Relaxed structures: Im-3m V(110) on C2/m In2Si2O7(110)

12 cells of V(110) on 3 of In2Si2O7(110), with [1-11] along [1-1-2]; the film is strained by +4.3% and −3.1% in the plane and +0.4% along its normal. The learned potential PET-MAD placed the film on the substrate, for up to three pairs of terminations. DFT then relaxed up to 6 Å on each side of the interface, with the rest of the substrate held and the rest of the film rigid, and the same atoms of each slab alone.

The interface (In24O84Si24V72), relaxed in r2SCAN+rVV10:
204
Lattice="-5.4384 5.3919 0 -8.674 -5.3919 0 0 0 46.08" pbc="T T F"
O -9.093 -2.755 7.1
O -9.827 2.636 7.1
O -5.123 2.636 7.1
O -11.467 0.377 7.321
O -6.763 0.377 7.321
O -2.059 0.377 7.321
In -12.407 -1.392 7.785
In -7.703 -1.392 7.785
In -2.999 -1.392 7.785
Si -9.989 -3.75 8.038
Si -10.723 1.642 8.038
Si -6.019 1.642 8.038
O -11.091 -2.751 8.792
O -6.386 -2.751 8.792
O -7.121 2.641 8.792
O -9.026 -4.336 9.22
O -9.761 1.056 9.22
O -5.056 1.056 9.22
O -8.363 -1.128 9.745
O -3.659 -1.128 9.745
O -4.393 4.264 9.745
Si -13.943 0.081 10.401
Si -9.239 0.081 10.401
Si -4.534 0.081 10.401
In -11.613 -2.403 10.857
In -6.908 -2.403 10.857
In -7.643 2.989 10.857
O -10.507 -0.567 11.186
O -5.803 -0.567 11.186
O -1.099 -0.567 11.186
O -7.607 -4.342 11.361
O -8.342 1.05 11.361
O -3.638 1.05 11.361
O -10.192 -3.159 12.411
O -5.488 -3.159 12.411
O -8.075 -1.479 12.417
O -3.371 -1.479 12.417
O -6.222 2.233 12.411
O -4.106 3.912 12.417
In -11.611 0.275 12.846
In -6.907 0.275 12.846
In -2.203 0.275 12.846
Si -9.27 -2.14 13.296
Si -4.566 -2.14 13.296
Si -5.3 3.252 13.296
O -10.192 -1.007 14.028
O -5.488 -1.007 14.028
O -6.222 4.385 14.028
O -8.525 -2.998 14.438
O -9.259 2.394 14.438
O -4.555 2.394 14.438
O -12.296 0.402 14.848
O -7.592 0.402 14.848
O -2.888 0.402 14.848
Si -7.78 -3.857 15.58
Si -8.514 1.535 15.58
Si -3.81 1.535 15.58
In -10.877 -0.88 16.03
In -6.173 -0.88 16.03
In -1.469 -0.88 16.03
O -8.974 -4.517 16.459
O -6.857 -2.838 16.465
O -9.708 0.875 16.459
O -5.004 0.875 16.459
O -7.592 2.554 16.465
O -2.888 2.554 16.465
O -9.458 -1.66 17.59
O -4.754 -1.66 17.59
O -12.045 0.02 17.596
O -7.341 0.02 17.596
O -2.637 0.02 17.596
O -5.488 3.732 17.59
In -10.143 -3.618 18.025
In -10.877 1.774 18.025
In -6.173 1.774 18.025
Si -13.24 -0.641 18.475
Si -8.536 -0.641 18.475
Si -3.831 -0.641 18.475
O -8.723 -4.899 19.208
O -9.458 0.493 19.208
O -4.754 0.493 19.208
O -12.495 -1.499 19.617
O -7.79 -1.499 19.617
O -3.086 -1.499 19.617
O -6.123 -3.491 20.027
O -6.857 1.901 20.027
O -2.153 1.901 20.027
Si -7.045 -2.357 20.759
Si -7.78 3.035 20.759
Si -3.076 3.034 20.759
In -10.143 0.619 21.209
In -5.438 0.619 21.209
In -0.734 0.619 21.209
O -8.24 -3.018 21.638
O -10.827 -1.339 21.644
O -6.123 -1.339 21.644
O -8.974 2.374 21.638
O -4.27 2.374 21.638
O -6.857 4.053 21.644
O -13.466 -0.131 22.681
O -1.937 1.566 22.705
O -8.646 -0.157 22.823
O -6.56 1.474 22.833
O -11.296 1.41 22.903
O -3.949 -0.212 22.967
In -9.426 -2.074 23.142
In -4.715 -2.171 23.247
In -5.427 3.291 23.166
Si -12.639 0.881 23.663
Si -3.037 0.923 23.706
Si -7.746 0.842 23.753
O -8.11 -3.326 24.333
O -8.73 1.969 24.422
O -3.993 2.07 24.363
O -12.301 -0.13 24.895
O -2.005 0.358 24.881
O -6.944 0.069 24.98
O -10.165 -1.699 25.08
O -6.305 3.381 25.066
O -5.594 -2.162 25.192
Si -11.308 -0.895 25.887
Si -1.601 -0.838 25.896
Si -6.475 -1.092 26.029
In -9.101 -3.246 26.271
In -4.977 1.945 26.292
In -9.371 2.161 26.468
O -2.944 -1.111 26.756
O -12.132 -1.879 26.891
O -7.825 -1.357 26.949
O -10.693 0.168 26.947
O -6.004 4.829 27.152
O -5.484 -0.707 27.313
V -3.866 0.149 28.389
V -9.696 -0.547 28.528
V -2.558 2.525 28.518
V -4.56 4.206 28.469
V -9.444 -4.596 28.615
V -11.691 1.067 28.57
V -7.457 3.836 28.55
V -7.982 -2.509 28.676
V -6.889 -0.232 28.677
V -5.116 -2.132 28.79
V -5.665 2.012 28.931
V -8.636 1.586 29.002
V -11.486 -0.919 30.544
V -7.877 -4.549 30.629
V -9.674 -2.691 30.621
V -2.282 0.468 30.589
V -4.03 2.287 30.646
V -3.521 -1.764 30.719
V -5.323 -0.012 30.717
V -5.897 4.108 30.691
V -6.6 -2.316 30.755
V -8.364 -0.525 30.768
V -10.266 1.253 30.79
V -7.125 1.806 30.86
V -2.542 2.46 32.743
V -8.131 -2.521 32.793
V -5.072 -2.033 32.804
V -9.945 -0.748 32.791
V -6.867 -0.265 32.848
V -3.78 0.253 32.753
V -0.734 0.668 32.762
V -11.786 1.055 32.813
V -5.583 2.042 32.827
V -7.424 3.875 32.814
V -4.35 4.279 32.791
V -8.681 1.559 32.861
V -7.859 -4.503 34.88
V -9.672 -2.705 34.88
V -6.597 -2.256 34.88
V -3.522 -1.807 34.88
V -11.485 -0.908 34.88
V -8.41 -0.459 34.88
V -5.335 -0.009 34.88
V -2.26 0.44 34.88
V -10.223 1.339 34.88
V -7.148 1.788 34.88
V -4.073 2.237 34.88
V -5.886 4.035 34.88
V -8.139 -2.484 37.017
V -5.064 -2.034 37.017
V -9.952 -0.686 37.017
V -6.877 -0.237 37.017
V -3.802 0.212 37.017
V -0.727 0.662 37.017
V -11.765 1.111 37.017
V -8.69 1.56 37.017
V -5.615 2.01 37.017
V -2.54 2.459 37.017
V -7.428 3.807 37.017
V -4.353 4.256 37.017
V -7.872 -4.512 38.975
V -9.685 -2.714 38.975
V -6.61 -2.265 38.975
V -3.535 -1.816 38.975
V -11.498 -0.917 38.975
V -8.423 -0.468 38.975
V -5.348 -0.018 38.975
V -2.273 0.431 38.975
V -10.236 1.33 38.975
V -7.161 1.779 38.975
V -4.086 2.228 38.975
V -5.899 4.026 38.975

The strained slab of Im-3m V(110) alone (V72), relaxed in r2SCAN+rVV10:
72
Lattice="-5.4384 5.3919 0 -8.674 -5.3919 0 0 0 24" pbc="T T F"
V -8.159 -2.5 6.887
V -5.084 -2.05 6.887
V -9.971 -0.703 6.887
V -6.896 -0.253 6.887
V -3.822 0.196 6.887
V -0.747 0.645 6.887
V -11.784 1.095 6.887
V -8.709 1.544 6.887
V -5.634 1.993 6.887
V -2.559 2.443 6.887
V -7.447 3.791 6.887
V -4.372 4.24 6.887
V -7.881 -4.522 8.876
V -9.693 -2.725 8.876
V -6.619 -2.276 8.876
V -3.544 -1.826 8.876
V -11.506 -0.928 8.876
V -8.431 -0.478 8.876
V -5.356 -0.029 8.876
V -2.281 0.42 8.876
V -10.244 1.319 8.876
V -7.169 1.768 8.876
V -4.094 2.218 8.876
V -5.907 4.015 8.876
V -8.154 -2.499 10.989
V -5.08 -2.05 10.989
V -9.967 -0.702 10.989
V -6.892 -0.253 10.989
V -3.817 0.197 10.989
V -0.743 0.646 10.989
V -11.78 1.095 10.989
V -8.705 1.545 10.989
V -5.63 1.994 10.989
V -2.555 2.443 10.989
V -7.443 3.791 10.989
V -4.368 4.24 10.989
V -7.88 -4.521 13.044
V -9.693 -2.724 13.044
V -6.618 -2.274 13.044
V -3.543 -1.825 13.044
V -11.505 -0.926 13.044
V -8.43 -0.477 13.044
V -5.356 -0.028 13.044
V -2.281 0.422 13.044
V -10.243 1.32 13.044
V -7.168 1.77 13.044
V -4.093 2.219 13.044
V -5.906 4.016 13.044
V -8.16 -2.502 15.181
V -5.085 -2.053 15.181
V -9.973 -0.705 15.181
V -6.898 -0.255 15.181
V -3.823 0.194 15.181
V -0.748 0.643 15.181
V -11.785 1.093 15.181
V -8.71 1.542 15.181
V -5.636 1.991 15.181
V -2.561 2.441 15.181
V -7.448 3.789 15.181
V -4.374 4.238 15.181
V -7.893 -4.53 17.139
V -9.706 -2.733 17.139
V -6.631 -2.283 17.139
V -3.556 -1.834 17.139
V -11.519 -0.935 17.139
V -8.444 -0.486 17.139
V -5.369 -0.037 17.139
V -2.294 0.413 17.139
V -10.257 1.311 17.139
V -7.182 1.76 17.139
V -4.107 2.21 17.139
V -5.92 4.007 17.139
